Relaxed point defects in Na2BeSiO4 (Pca21)

Each is one defect in a periodic cell, named by the atoms that it adds and removes. Nearby atoms may have rearranged, and its site needn't be the most stable one. Unless it was free, the lattice is the bulk crystal's, which may come from another functional.

Na in place of one O atom (Be16Na33O63Si16, charge +3), loosely relaxed in r2SCAN:
128
Lattice="0 -9.7956 0 -9.8379 0 0 0 0 -13.8164" pbc="T T T"
Na -9.747 -9.67 -13.77
Na -4.894 -0.118 -13.773
Be -2.192 -7.371 -13.746
Be -7.175 -7.251 -13.749
Na -9.806 -4.707 -13.729
Be -2.318 -2.513 -13.703
Be -7.224 -2.423 -13.685
O -5.708 -7.849 -13.32
O -0.779 -6.725 -13.232
O -5.838 -3.135 -13.181
O -0.899 -1.85 -13.169
O -3.173 -7.67 -12.482
O -3.257 -3.033 -12.487
O -8.074 -6.86 -12.45
O -8.163 -2.039 -12.431
Na -2.227 -0.107 -12.171
Na -7.161 -9.635 -12.072
Si -4.739 -7.435 -12.063
Si -9.622 -7.19 -12.017
Na -2.325 -5.143 -11.956
Na -7.189 -4.715 -11.954
Si -4.784 -2.662 -12.011
Si -9.708 -2.31 -11.977
O -0.032 -8.778 -11.739
O -5.032 -5.87 -11.706
O -0.158 -3.888 -11.664
O -5.055 -1.074 -11.744
O -5.088 -8.362 -10.773
O -0.122 -6.358 -10.649
O -5.06 -3.475 -10.607
O -0.132 -1.431 -10.634
Be -9.658 -9.639 -10.372
Be -4.734 -0.144 -10.435
Na -2.243 -7.55 -10.321
Na -7.159 -7.236 -10.319
Be -4.842 -5.072 -10.299
Be -9.771 -4.771 -10.322
Na -2.275 -2.584 -10.285
Na -7.14 -2.256 -10.298
O -3.169 -0.418 -10.051
O -8.104 -9.327 -9.856
O -3.37 -5.553 -9.669
O -8.294 -4.338 -9.689
O -0.87 -9.166 -9.209
O -5.974 -5.554 -9.167
O -1.034 -4.341 -9.179
O -5.704 -0.547 -9.18
Na -4.796 -7.397 -8.684
Na -9.649 -2.513 -8.697
Si -2.298 -0.016 -8.744
Si -7.115 -9.757 -8.643
Na -9.806 -7.266 -8.518
Si -2.364 -5.002 -8.518
Si -7.311 -4.899 -8.524
Na -4.88 -2.521 -8.511
O -3.06 -8.621 -7.931
O -1.958 -1.332 -7.83
O -7.811 -1.18 -7.807
O -6.79 -8.486 -7.656
O -8.072 -6.05 -7.606
O -3.071 -3.826 -7.631
O -1.844 -6.199 -7.496
O -6.851 -3.681 -7.53
Na -9.74 -0.288 -7.418
Na -4.945 -4.914 -7.051
Na -0.041 -4.777 -7.131
Na -4.837 -9.61 -7.034
Be -2.721 -2.411 -6.879
Be -2.657 -7.492 -6.848
Be -7.565 -7.378 -6.801
Be -7.551 -2.39 -6.8
O -4.175 -1.827 -6.367
O -4.078 -6.822 -6.258
O -9.108 -2.838 -6.297
O -9.007 -8.165 -6.167
O -1.788 -8.263 -5.626
O -6.707 -6.922 -5.452
O -1.832 -2.654 -5.496
O -6.682 -2.07 -5.452
Na -2.775 -4.906 -5.383
Na -7.178 -9.581 -5.266
Na -7.065 -4.454 -5.296
Si -0.32 -8.709 -5.188
Si -0.294 -2.327 -5.155
Si -5.116 -7.252 -5.078
Si -5.094 -2.336 -5.121
O -0.098 -0.617 -5.007
Na -2.907 -0.374 -5.01
O -4.814 -3.936 -4.865
O -4.916 -8.851 -4.827
Na -8.867 -6.455 -4.56
O -4.723 -1.498 -3.764
O -4.828 -6.403 -3.704
O -9.776 -3.09 -3.741
O -0.06 -8.314 -3.63
Be -5.037 -9.709 -3.42
Na -2.577 -7.469 -3.426
Be -5.045 -4.766 -3.446
Na -2.711 -2.615 -3.268
Na -7.551 -2.212 -3.292
O -1.665 -5.163 -3.169
Be -0.269 -4.481 -3.106
Be -0.208 -0.054 -3.076
O -6.584 -4.34 -3.015
O -6.567 -9.426 -2.937
Na -6.979 -7.221 -2.92
O -1.635 -0.618 -2.825
O -8.957 -5.348 -2.507
O -3.943 -9.196 -2.32
O -4.031 -4.318 -2.261
O -8.905 -0.581 -2.208
Si -2.592 -4.906 -1.798
Si -7.559 -4.757 -1.788
Si -7.501 -9.748 -1.653
Na -0.05 -7.283 -1.558
Na -5.053 -2.421 -1.576
Si -2.63 -0.08 -1.639
Na -4.772 -7.298 -1.523
Na -0.137 -2.313 -1.463
O -2.846 -6.27 -0.976
O -7.92 -8.397 -0.851
O -6.867 -5.959 -0.946
O -1.806 -3.76 -0.95
O -8.021 -3.499 -0.881
O -1.833 -8.746 -0.777
O -3.109 -1.348 -0.737
O -6.799 -1.078 -0.727
Na -4.879 -5.029 -0.032

Na in place of one O atom (Be16Na33O63Si16, charge +2, atomic moments summing to 0.5 μB), loosely relaxed in r2SCAN:
128
Lattice="0 -9.7956 0 -9.8379 0 0 0 0 -13.8164" pbc="T T T"
Be -7.209 -7.301 -13.767
Na -4.849 -0.109 -13.79
Be -2.302 -7.424 -13.716
Na -9.76 -4.8 -13.739
Be -2.284 -2.483 -13.719
Be -7.194 -2.429 -13.691
O -5.787 -7.936 -13.237
O -0.879 -6.76 -13.217
O -5.777 -3.088 -13.203
O -0.851 -1.854 -13.202
O -8.141 -6.832 -12.522
O -3.226 -7.86 -12.447
O -3.214 -2.88 -12.449
O -8.133 -2.087 -12.408
Na -7.226 -9.669 -12.094
Na -2.323 -5.079 -12.12
Si -4.769 -7.509 -12.025
Si -9.664 -7.211 -12.045
Na -7.174 -4.69 -12.017
Si -4.766 -2.606 -12.007
Si -9.693 -2.327 -11.988
Na -2.256 -0.207 -12.014
O -0.028 -8.806 -11.766
O -5.012 -5.92 -11.733
O -0.173 -3.902 -11.689
O -5.089 -1.033 -11.699
O -5.105 -8.364 -10.673
O -0.109 -6.38 -10.667
O -0.159 -1.441 -10.65
O -5.049 -3.472 -10.648
Be -9.716 -9.636 -10.359
Na -7.186 -7.194 -10.358
Be -4.764 -5.064 -10.367
Be -9.69 -4.787 -10.358
Na -2.248 -7.486 -10.318
Na -2.253 -2.65 -10.268
Na -7.117 -2.289 -10.261
Be -4.829 -0.155 -10.341
O -3.215 -5.402 -9.878
O -8.146 -4.419 -9.88
O -8.212 -9.265 -9.783
O -3.305 -0.557 -9.829
O -0.98 -9.144 -9.25
O -5.825 -5.55 -9.193
O -0.849 -4.353 -9.141
O -5.877 -0.575 -9.125
Si -7.266 -9.744 -8.554
Na -4.884 -7.489 -8.568
Na -9.715 -7.313 -8.58
Si -2.272 -4.951 -8.634
Si -7.189 -4.849 -8.644
Na -9.724 -2.387 -8.602
Na -4.729 -2.405 -8.591
Si -2.316 -0.047 -8.637
O -2.989 -3.734 -7.821
O -6.74 -3.538 -7.76
O -3.077 -8.709 -7.738
O -7.931 -5.94 -7.673
O -1.813 -1.311 -7.725
O -8.014 -1.12 -7.671
O -6.855 -8.483 -7.588
O -1.943 -6.208 -7.637
Na -4.762 -4.839 -7.225
Na -0.044 -4.961 -7.06
Na -4.954 -9.711 -6.937
Be -2.563 -2.472 -6.868
Na -0.066 -0.103 -6.931
Be -2.738 -7.401 -6.836
Be -7.59 -7.277 -6.789
Be -7.506 -2.401 -6.818
O -9.089 -7.877 -6.333
O -4.195 -6.773 -6.325
O -3.97 -1.833 -6.308
O -8.821 -3.228 -6.085
Na -6.709 -4.478 -5.679
O -1.624 -2.956 -5.607
O -6.52 -2.026 -5.575
O -1.845 -7.824 -5.491
O -6.75 -6.859 -5.423
Na -7.472 -9.618 -5.238
Na -2.713 -5.086 -5.231
Si -0.289 -7.588 -5.121
Si -5.166 -7.222 -5.086
Si -0.13 -2.622 -5.069
Si -4.973 -2.311 -5.121
Na -2.727 -0.179 -5.142
O -4.93 -8.815 -4.826
O -4.725 -3.915 -4.839
O -9.662 -1.045 -4.806
Na -8.463 -5.243 -4.539
O -9.711 -8.334 -3.743
O -4.799 -6.373 -3.733
O -4.701 -1.485 -3.747
O -9.828 -3.445 -3.637
Be -5.071 -9.702 -3.44
Be -5.072 -4.781 -3.446
Na -7.55 -2.21 -3.435
Be -0.14 -0.186 -3.421
Na -2.74 -7.507 -3.312
Na -2.656 -2.627 -3.319
Na -7.493 -7.376 -3.107
O -6.708 -4.453 -3.12
O -6.619 -9.47 -2.968
O -1.681 -0.507 -2.992
O -1.78 -5.392 -2.949
Be -0.388 -4.751 -2.921
O -4.025 -9.207 -2.289
O -9.013 -5.477 -2.278
O -4.113 -4.306 -2.211
O -8.96 -0.621 -2.231
Si -7.556 -4.837 -1.767
Si -2.725 -4.955 -1.662
Si -2.633 -0.064 -1.738
Si -7.558 -0.002 -1.681
Na -0.138 -7.421 -1.609
Na -4.997 -7.33 -1.583
Na -5.026 -2.355 -1.582
Na -0.096 -2.406 -1.488
O -6.809 -6.024 -0.959
O -1.892 -8.7 -0.861
O -7.954 -8.437 -0.869
O -1.859 -3.824 -0.861
O -7.94 -3.556 -0.854
O -3.093 -6.247 -0.76
O -3.028 -1.362 -0.831
O -6.815 -1.084 -0.727
Na -9.833 -9.669 -0.028
Na -4.972 -5.058 -0.008

Na in place of one Be atom (Be15Na33O64Si16, charge -1), loosely relaxed in r2SCAN:
128
Lattice="0 -9.7956 0 -9.8379 0 0 0 0 -13.8164" pbc="T T T"
Be -2.261 -7.4 -13.727
Be -7.166 -7.299 -13.726
Be -2.26 -2.518 -13.733
Be -7.218 -2.396 -13.732
O -5.737 -7.954 -13.249
O -0.805 -6.769 -13.241
O -5.783 -3.051 -13.211
O -0.872 -1.8 -13.246
O -3.184 -2.983 -12.48
O -8.169 -1.972 -12.485
O -3.181 -7.771 -12.438
O -8.091 -6.955 -12.42
Na -7.164 -9.579 -12.078
Na -2.255 -5.104 -12.067
Na -7.133 -4.801 -12.097
Si -4.71 -2.602 -12.054
Si -9.715 -2.305 -12.051
Na -2.305 -0.187 -12.115
Si -4.745 -7.482 -12.034
Si -9.654 -7.223 -12.012
O -5.007 -5.892 -11.77
O -0.184 -3.89 -11.803
O -4.894 -0.998 -11.825
O -0.133 -8.797 -11.723
O -5.064 -8.357 -10.695
O -0.133 -6.334 -10.681
O -5.011 -3.434 -10.681
O -0.198 -1.473 -10.684
Na -7.113 -2.265 -10.474
Be -9.703 -9.688 -10.361
Be -4.814 -5.042 -10.377
Be -9.725 -4.717 -10.408
Be -4.756 -0.168 -10.412
Na -2.2 -7.539 -10.289
Na -2.264 -2.582 -10.255
Na -7.209 -7.272 -10.082
O -8.191 -4.161 -10.046
O -8.155 -9.408 -9.934
O -3.228 -0.45 -9.869
O -3.314 -5.476 -9.832
O -5.84 -0.786 -9.392
O -5.952 -5.473 -9.279
O -0.892 -9.21 -9.174
O -0.988 -4.294 -9.243
Si -7.324 -4.721 -8.769
Si -7.129 -0.044 -8.731
Na -4.75 -7.329 -8.606
Si -2.344 -4.962 -8.623
Na -9.629 -2.483 -8.639
Si -2.277 -0.059 -8.607
Na -4.824 -2.516 -8.542
Na -9.809 -7.321 -8.431
O -6.553 -8.569 -7.959
O -8.288 -5.752 -8.04
O -6.8 -3.519 -7.783
O -1.879 -1.396 -7.754
O -2.989 -8.727 -7.665
O -1.931 -6.227 -7.677
O -3.1 -3.809 -7.748
O -7.894 -1.095 -7.739
Na -0.015 -0.295 -7.006
Na -4.917 -9.587 -6.865
Na -0.131 -4.96 -6.885
Na -5.044 -4.785 -6.919
Be -2.719 -7.356 -6.77
Na -7.521 -7.177 -6.765
Be -2.645 -2.514 -6.829
Be -7.535 -2.416 -6.85
O -9.319 -8.167 -6.251
O -4.195 -6.759 -6.336
O -8.991 -3.01 -6.335
O -4.054 -1.809 -6.292
O -1.696 -2.945 -5.545
O -6.622 -2.065 -5.525
O -1.924 -7.615 -5.379
Na -7.644 -9.653 -5.285
Na -2.645 -0.09 -5.172
Si -0.321 -7.513 -5.061
Na -2.632 -5.187 -5.107
Si -0.155 -2.592 -5.115
Si -5.062 -2.312 -5.102
O -6.537 -6.695 -5.02
Na -7.593 -4.681 -5.001
Si -5.003 -7.138 -4.946
O -9.712 -5.944 -4.814
O -4.72 -3.879 -4.797
O -9.767 -1.008 -4.786
O -4.761 -8.75 -4.731
O -9.621 -3.461 -3.776
O -0.065 -8.331 -3.652
O -4.407 -6.283 -3.673
O -4.797 -1.452 -3.738
Be -0.08 -5.057 -3.454
Be -5.072 -9.656 -3.428
Be -4.921 -4.734 -3.409
Na -2.715 -2.622 -3.433
Be -0.207 -0.149 -3.409
Na -7.766 -7.298 -3.315
Na -7.558 -2.243 -3.347
Na -2.569 -7.532 -3.166
O -6.643 -9.354 -3
O -1.582 -5.385 -2.913
O -6.462 -4.345 -2.882
O -1.733 -0.569 -2.938
O -8.83 -5.506 -2.299
O -4.055 -9.226 -2.202
O -3.909 -4.221 -2.222
O -8.971 -0.59 -2.237
Si -7.565 -9.742 -1.719
Si -2.548 -4.935 -1.69
Si -7.473 -4.826 -1.703
Na -0.115 -2.499 -1.651
Si -2.658 -0.098 -1.684
Na -5.008 -7.271 -1.643
Na -0.119 -7.341 -1.594
Na -5.056 -2.416 -1.633
O -1.887 -8.731 -0.827
O -7.944 -8.415 -0.842
O -2.997 -6.24 -0.81
O -6.754 -5.952 -0.766
O -1.784 -3.82 -0.788
O -7.961 -3.538 -0.82
O -3.075 -1.382 -0.774
O -6.81 -1.078 -0.823
Na -4.902 -0.111 -0.068
Na -9.798 -9.662 -0.024
Na -4.812 -4.973 -0.031
Na -9.743 -4.81 -0.031

Be in place of one O atom (Be17Na32O63Si16, charge +2), loosely relaxed in r2SCAN:
128
Lattice="0 -9.7956 0 -9.8379 0 0 0 0 -13.8164" pbc="T T T"
Be -2.306 -7.322 -13.777
Be -7.253 -7.32 -13.7
Be -2.262 -2.508 -13.696
Be -7.183 -2.391 -13.71
O -5.815 -7.961 -13.195
O -0.867 -6.717 -13.236
O -5.749 -3.01 -13.182
O -0.861 -1.796 -13.053
O -3.245 -7.654 -12.489
Na -2.6 -0.112 -12.492
O -8.202 -7.068 -12.371
O -3.187 -2.977 -12.445
O -8.075 -2.005 -12.387
Na -7.349 -9.567 -12.253
Na -7.245 -4.748 -12.212
Si -4.79 -7.416 -12.054
Na -2.299 -5.131 -12.064
Si -9.783 -7.249 -12.001
Si -4.707 -2.595 -12.001
Si -9.606 -2.315 -11.967
O -0.377 -8.819 -11.727
O -5.13 -5.856 -11.719
O -0.088 -3.878 -11.68
O -4.848 -0.969 -11.736
O -4.999 -8.29 -10.668
Be -0.818 -9.792 -10.621
O -0.242 -6.395 -10.643
O -5.005 -3.395 -10.605
O -9.764 -1.403 -10.528
Be -4.927 -0.04 -10.496
Na -7.134 -7.07 -10.355
Na -2.416 -7.532 -10.301
Be -4.811 -5.024 -10.327
Be -9.741 -4.809 -10.34
Na -2.264 -2.674 -10.324
Na -7.078 -2.425 -10.198
O -2.414 -0.262 -10.196
O -8.198 -4.497 -9.852
O -3.3 -5.447 -9.828
Be -8.98 -0.446 -9.414
O -5.843 -5.508 -9.151
O -0.976 -4.324 -9.211
O -5.575 -0.547 -9.15
O -0.429 -9.376 -8.972
Si -7.034 -9.62 -8.8
Si -2.334 -4.979 -8.6
Si -7.237 -4.888 -8.599
Si -2.015 -0.068 -8.608
Na -4.75 -7.357 -8.539
Na -9.732 -7.236 -8.486
Na -9.766 -2.659 -8.419
Na -4.822 -2.55 -8.436
O -8.057 -1.088 -8.197
O -2.844 -8.702 -7.876
O -6.825 -3.544 -7.761
O -1.859 -1.425 -7.768
O -1.855 -6.238 -7.682
O -7.958 -5.999 -7.657
O -3.074 -3.843 -7.689
O -6.72 -8.502 -7.648
Na -4.803 -9.636 -6.938
Na -4.998 -4.874 -6.92
Be -2.582 -7.391 -6.813
Be -7.534 -7.328 -6.773
Na -0.062 -5.03 -6.827
Be -7.537 -2.478 -6.834
Be -2.632 -2.54 -6.787
Na -9.691 -0.196 -6.791
O -4.066 -6.85 -6.351
O -8.953 -7.991 -6.258
O -8.972 -2.986 -6.339
O -4.004 -1.822 -6.252
O -6.618 -1.882 -5.691
O -1.695 -7.797 -5.525
O -6.611 -6.932 -5.492
O -1.67 -2.944 -5.534
Na -7.398 -9.509 -5.111
Si -0.145 -7.51 -5.074
Si -5.053 -7.241 -5.097
Na -2.69 -5.097 -5.15
Na -7.546 -4.775 -5.101
Si -0.136 -2.594 -5.087
Si -5.115 -2.281 -5.139
Na -2.606 -0.152 -5.095
O -4.94 -3.883 -4.87
O -4.803 -8.825 -4.79
O -9.669 -5.934 -4.783
O -9.736 -1.015 -4.772
O -4.704 -6.333 -3.782
O -9.593 -3.468 -3.773
O -9.727 -8.355 -3.701
O -4.899 -1.477 -3.734
Be -5.058 -4.741 -3.456
Be -5.086 -9.665 -3.416
Be -0.106 -5.045 -3.434
Na -2.719 -2.583 -3.419
Na -7.534 -2.275 -3.355
Be -0.144 -0.151 -3.407
Na -2.651 -7.479 -3.296
Na -7.648 -7.167 -3.343
O -1.653 -5.344 -2.991
O -6.614 -9.257 -2.918
O -6.582 -4.442 -2.898
O -1.695 -0.531 -2.928
O -3.981 -4.23 -2.327
O -4.042 -9.224 -2.245
O -8.937 -5.494 -2.218
O -8.942 -0.622 -2.242
Si -2.606 -4.895 -1.752
Si -7.572 -9.736 -1.692
Na -5.068 -7.283 -1.655
Si -7.555 -4.843 -1.656
Na -0.095 -2.522 -1.679
Si -2.646 -0.057 -1.697
Na -0.132 -7.372 -1.616
Na -5.034 -2.4 -1.615
O -3.046 -6.194 -0.865
O -1.918 -8.678 -0.826
O -8.009 -8.46 -0.772
O -1.851 -3.76 -0.844
O -7.962 -3.541 -0.752
O -6.815 -1.078 -0.795
O -6.839 -5.966 -0.707
O -3.033 -1.312 -0.718
Na -0.036 -9.691 -0.077
Na -4.954 -0.092 -0.095
Na -4.859 -4.962 -0.045
Na -9.836 -4.766 -0.025

Be in place of one O atom (Be17Na32O63Si16, charge +4), loosely relaxed in r2SCAN:
128
Lattice="0 -9.7956 0 -9.8379 0 0 0 0 -13.8164" pbc="T T T"
Na -0.178 -9.776 -13.802
Be -7.03 -2.323 -13.75
Be -2.345 -2.391 -13.694
Be -7.156 -7.201 -13.636
Na -4.817 -0.004 -13.64
Na -4.601 -4.928 -13.456
O -0.732 -2.192 -13.42
O -0.887 -6.604 -13.298
O -5.61 -2.941 -13.228
O -5.86 -7.967 -12.991
O -3.222 -7.695 -12.636
O -8.213 -6.807 -12.495
O -8.07 -2.348 -12.501
O -3.128 -2.909 -12.376
Na -7.176 -9.788 -12.113
Si -9.752 -7.148 -12.063
Na -7.179 -4.678 -12.062
Si -9.645 -2.453 -12.085
Si -4.689 -7.495 -11.948
Si -4.677 -2.564 -11.938
Na -2.381 -0.141 -11.905
O -0.19 -8.744 -11.808
Na -2.215 -5.177 -11.799
O -5.006 -5.941 -11.618
O -0.208 -3.964 -11.643
O -4.912 -0.991 -11.604
O -0.159 -1.436 -10.866
O -0.262 -6.38 -10.66
O -4.685 -8.372 -10.571
O -5.068 -3.479 -10.645
Be -9.699 -9.663 -10.456
Na -7.135 -7.241 -10.458
Be -4.798 -5.075 -10.294
Be -9.722 -4.817 -10.316
Na -2.12 -2.688 -10.313
Na -7.116 -2.351 -10.224
Be -4.675 -0.178 -10.219
Na -2.305 -7.571 -10.117
O -8.129 -9.379 -10.003
O -8.185 -4.459 -9.884
O -3.268 -5.353 -9.752
O -3.215 -0.724 -9.592
O -0.859 -9.31 -9.165
O -5.875 -5.622 -9.192
O -0.876 -4.329 -9.079
O -5.799 -0.545 -9.091
Si -7.273 -9.781 -8.674
Si -7.222 -4.888 -8.661
Na -9.688 -2.379 -8.712
Na -9.729 -7.314 -8.564
Na -4.678 -2.486 -8.612
Na -4.939 -7.577 -8.494
Si -2.262 -4.981 -8.548
Si -2.164 -0.2 -8.464
O -6.715 -3.577 -7.805
O -8.017 -1.186 -7.842
O -7.04 -8.506 -7.688
O -1.889 -6.3 -7.658
O -7.956 -5.929 -7.636
O -2.969 -3.869 -7.559
O -2.861 -8.877 -7.492
O -1.652 -1.464 -7.519
Na -4.904 -4.929 -7.246
Na -0.016 -4.956 -6.934
Be -7.408 -2.382 -6.938
Na -4.907 -0.13 -6.943
Na -9.733 -0.04 -6.878
Be -2.641 -7.442 -6.783
Be -7.661 -7.308 -6.806
Be -2.47 -2.596 -6.727
O -4.184 -6.907 -6.409
O -9.161 -7.72 -6.212
O -8.667 -3.125 -6.079
O -3.695 -1.957 -5.919
O -6.373 -1.816 -5.827
Na -7.137 -4.817 -5.733
Na -2.959 -5.193 -5.567
O -6.693 -7.096 -5.514
O -1.364 -3.326 -5.354
Na -7.372 -9.551 -5.3
O -1.836 -7.494 -5.305
Na -2.615 -9.746 -5.213
Si -5.129 -7.413 -5.185
Si -5.042 -2.365 -5.1
Si -0.26 -7.372 -4.951
Si -9.745 -2.586 -5.03
O -5.083 -4.023 -4.95
O -4.852 -8.976 -4.837
O -9.65 -1.026 -4.688
O -9.818 -5.742 -4.423
Be -1.064 -4.471 -4.1
O -4.818 -6.505 -3.835
Be -5.083 -5.006 -3.78
O -9.726 -8.261 -3.652
Be -8.762 -4.832 -3.647
O -9.573 -3.503 -3.568
Na -2.726 -2.362 -3.596
O -4.939 -1.674 -3.629
Be -5.109 -9.794 -3.422
Na -7.425 -7.386 -3.346
O -2.397 -4.826 -3.35
Na -7.379 -1.995 -3.299
Be -0.125 -0.052 -3.31
Na -2.751 -7.38 -3.178
O -7.341 -5.083 -3.15
O -6.648 -9.518 -2.991
O -1.669 -0.521 -2.886
O -4.074 -9.306 -2.259
O -4.907 -4.459 -2.235
O -8.977 -0.439 -2.067
Si -3.145 -4.738 -1.897
Na -0.324 -2.255 -1.761
Si -2.613 -9.73 -1.675
Si -6.629 -4.64 -1.707
Si -7.524 -9.633 -1.614
Na -9.798 -7.416 -1.521
Na -5.067 -7.423 -1.467
Na -4.828 -2.111 -1.43
O -7.325 -3.267 -1.297
O -2.557 -3.443 -1.177
O -1.872 -8.415 -1.083
O -7.744 -8.131 -1.026
O -3.13 -6.087 -1.048
O -6.579 -5.797 -0.628
O -2.884 -0.981 -0.456
O -6.818 -0.813 -0.529
Be -2.283 -7.25 -0.041
Na -0.193 -4.555 -0.009

Be in place of one O atom (Be17Na32O63Si16, charge -2), loosely relaxed in r2SCAN:
128
Lattice="0 -9.7956 0 -9.8379 0 0 0 0 -13.8164" pbc="T T T"
Be -7.33 -7.298 -13.813
Be -2.38 -7.321 -13.703
Be -7.101 -2.484 -13.671
Be -2.206 -2.44 -13.638
O -5.784 -7.761 -13.308
O -5.594 -3.006 -13.209
O -0.739 -1.833 -13.194
O -0.943 -6.714 -13.132
O -8.186 -6.863 -12.481
O -3.262 -7.768 -12.403
O -8.017 -2.021 -12.359
O -3.104 -2.664 -12.288
Na -2.397 -4.967 -12.225
Na -7.289 -9.545 -12.126
Na -7.325 -4.602 -12.057
Na -2.343 -0.176 -12.131
Si -4.809 -7.391 -12.046
Si -9.715 -7.196 -11.993
Si -4.694 -2.491 -11.964
Si -9.587 -2.316 -11.988
O -0.158 -8.787 -11.737
O -5.087 -5.808 -11.728
O -0.073 -3.898 -11.707
O -5.131 -0.927 -11.731
O -5.178 -8.268 -10.714
O -0.073 -6.373 -10.595
O -5.011 -3.358 -10.61
O -0.07 -1.452 -10.634
Be -9.712 -9.636 -10.358
Be -4.777 -4.973 -10.353
Be -4.824 -0.058 -10.394
Na -2.228 -7.477 -10.264
Na -7.213 -7.058 -10.319
Be -9.691 -4.76 -10.329
Na -2.146 -2.599 -10.213
Na -7.079 -2.211 -10.201
O -3.263 -0.477 -10.01
O -8.168 -9.185 -9.929
O -3.233 -5.361 -9.915
O -8.142 -4.355 -9.869
O -0.942 -9.193 -9.196
O -5.819 -5.465 -9.171
O -0.896 -4.32 -9.16
O -5.819 -0.488 -9.155
Si -7.23 -9.606 -8.666
Si -2.344 -0.084 -8.719
Na -4.852 -7.403 -8.584
Si -2.27 -5.023 -8.637
Si -7.179 -4.739 -8.62
Na -9.675 -7.347 -8.476
Na -9.695 -2.426 -8.549
Na -4.649 -2.392 -8.515
O -3.212 -8.78 -7.895
O -1.874 -6.399 -7.855
O -1.947 -1.441 -7.904
O -6.849 -8.302 -7.767
O -6.668 -3.406 -7.822
O -7.991 -0.937 -7.791
O -3.013 -3.936 -7.669
O -7.92 -5.807 -7.64
Na -4.931 -4.886 -6.992
Na -5.048 -9.756 -6.885
Be -2.619 -7.579 -6.948
Be -7.507 -2.259 -6.928
Be -7.536 -7.168 -6.789
Be -2.453 -2.589 -6.82
Na -0.174 -0.328 -6.78
Na -0.101 -4.989 -6.71
O -8.886 -2.906 -6.515
O -3.948 -6.834 -6.297
O -8.965 -7.727 -6.222
O -3.872 -1.914 -6.205
O -1.622 -8.377 -5.931
O -1.427 -3.02 -5.678
O -6.467 -1.769 -5.74
O -6.501 -6.848 -5.586
Na -7.272 -4.559 -5.527
Na -7.696 -9.579 -5.169
Si -0.386 -7.621 -5.182
Na -2.795 -4.886 -5.23
Si -4.994 -7.234 -5.108
Si -5.044 -2.303 -5.14
Na -2.767 -0.241 -5.082
Si -9.663 -2.836 -4.985
O -4.837 -8.826 -4.774
O -1.029 -6.167 -4.829
O -5.018 -3.913 -4.845
O -9.67 -1.168 -4.661
O -9.78 -8.409 -3.819
O -4.66 -6.374 -3.766
O -4.81 -1.487 -3.733
Be -0.522 -5.305 -3.552
Na -7.656 -7.042 -3.537
Be -8.768 -4.145 -3.499
Na -2.405 -2.51 -3.529
Be -5.126 -9.68 -3.397
Be -4.817 -4.767 -3.371
O -0.576 -3.696 -3.405
Na -7.207 -2.039 -3.418
Be -0.187 -0.216 -3.423
Na -2.555 -7.454 -3.283
O -1.787 -0.382 -2.982
O -6.71 -9.362 -2.934
O -3.4 -4.329 -2.71
O -5.883 -4.415 -2.251
O -4.13 -9.218 -2.187
O -1.254 -5.859 -2.228
O -9.071 -0.558 -2.139
Si -7.486 -4.634 -1.864
Na -5.158 -7.243 -1.715
Si -2.683 -0.001 -1.686
Na -9.742 -7.473 -1.638
Si -2.461 -4.998 -1.567
Na -4.777 -2.534 -1.616
Si -7.615 -0.042 -1.646
Na -9.776 -2.596 -1.526
O -7.328 -6.22 -1.194
O -6.805 -1.253 -0.91
O -1.96 -8.608 -0.831
O -3.264 -6.122 -0.661
O -2.98 -1.29 -0.731
O -7.962 -8.67 -0.571
O -1.901 -3.837 -0.57
O -7.813 -3.803 -0.423
Na -5.26 -5.097 -0.106
Na -0.091 -9.653 -0.028
Na -9.729 -4.906 -0.036
Na -4.999 -0.08 -0.05
